Relaxed surfaces of Y5Si3 (P63/mcm)

Miller indices refer to the conventional cell with roughly a = 8.4 Å, c = 6.4 Å. A slab's termination, or an adsorbate's site, needn't be the most stable one. Unless it was free, the lattice is the bulk crystal's, which may come from another functional.

A (0001) slab (24 Si and 40 Y atoms), relaxed in r2SCAN:
64
Lattice="8.4545 0 0 0 14.6436 0 0 0 28.0985" pbc="T T F"
Y 2.001 7.322 7.737
Si 2.766 4.617 7.818
Si 2.766 10.027 7.818
Y 5.366 5.52 7.918
Y 5.366 9.123 7.918
Si 7.546 7.322 7.986
Y 0.179 4.701 9.074
Y 0.179 9.943 9.074
Y 3.954 2.442 9.154
Y 3.954 12.202 9.154
Si 5.924 4.347 10.572
Si 5.924 10.297 10.572
Si 5.041 0 10.721
Si 0.887 7.322 10.705
Y 3.197 5.535 10.794
Y 6.359 7.322 10.84
Y 3.197 9.108 10.794
Si 1.62 2.845 10.983
Si 1.62 11.799 10.983
Y 7.332 1.843 11.084
Y 7.332 12.801 11.084
Y 2.108 0 11.188
Y 4.227 2.499 12.435
Y 0 4.954 12.417
Y 0 9.689 12.417
Y 4.227 12.144 12.435
Si 3.268 0 14.049
Y 6.292 0 14.049
Y 1.017 1.847 14.049
Si 6.773 2.888 14.049
Si 2.557 4.456 14.049
Y 5.271 5.547 14.049
Y 2.217 7.322 14.049
Si 7.577 7.322 14.049
Y 5.271 9.097 14.049
Si 2.557 10.188 14.049
Si 6.773 11.756 14.049
Y 1.017 12.797 14.049
Y 4.227 2.499 15.663
Y 0 4.954 15.681
Y 0 9.689 15.681
Y 4.227 12.144 15.663
Y 2.108 0 16.911
Y 7.332 1.843 17.014
Y 7.332 12.801 17.014
Si 1.62 2.845 17.116
Si 1.62 11.799 17.116
Y 3.197 5.535 17.304
Y 6.359 7.322 17.259
Y 3.197 9.108 17.304
Si 5.041 0 17.377
Si 0.887 7.322 17.393
Si 5.924 4.347 17.527
Si 5.924 10.297 17.527
Y 3.954 2.442 18.944
Y 3.954 12.202 18.944
Y 0.179 4.701 19.024
Y 0.179 9.943 19.024
Si 7.546 7.322 20.112
Y 5.366 5.52 20.18
Y 5.366 9.123 20.18
Si 2.766 4.617 20.28
Si 2.766 10.027 20.28
Y 2.001 7.322 20.361
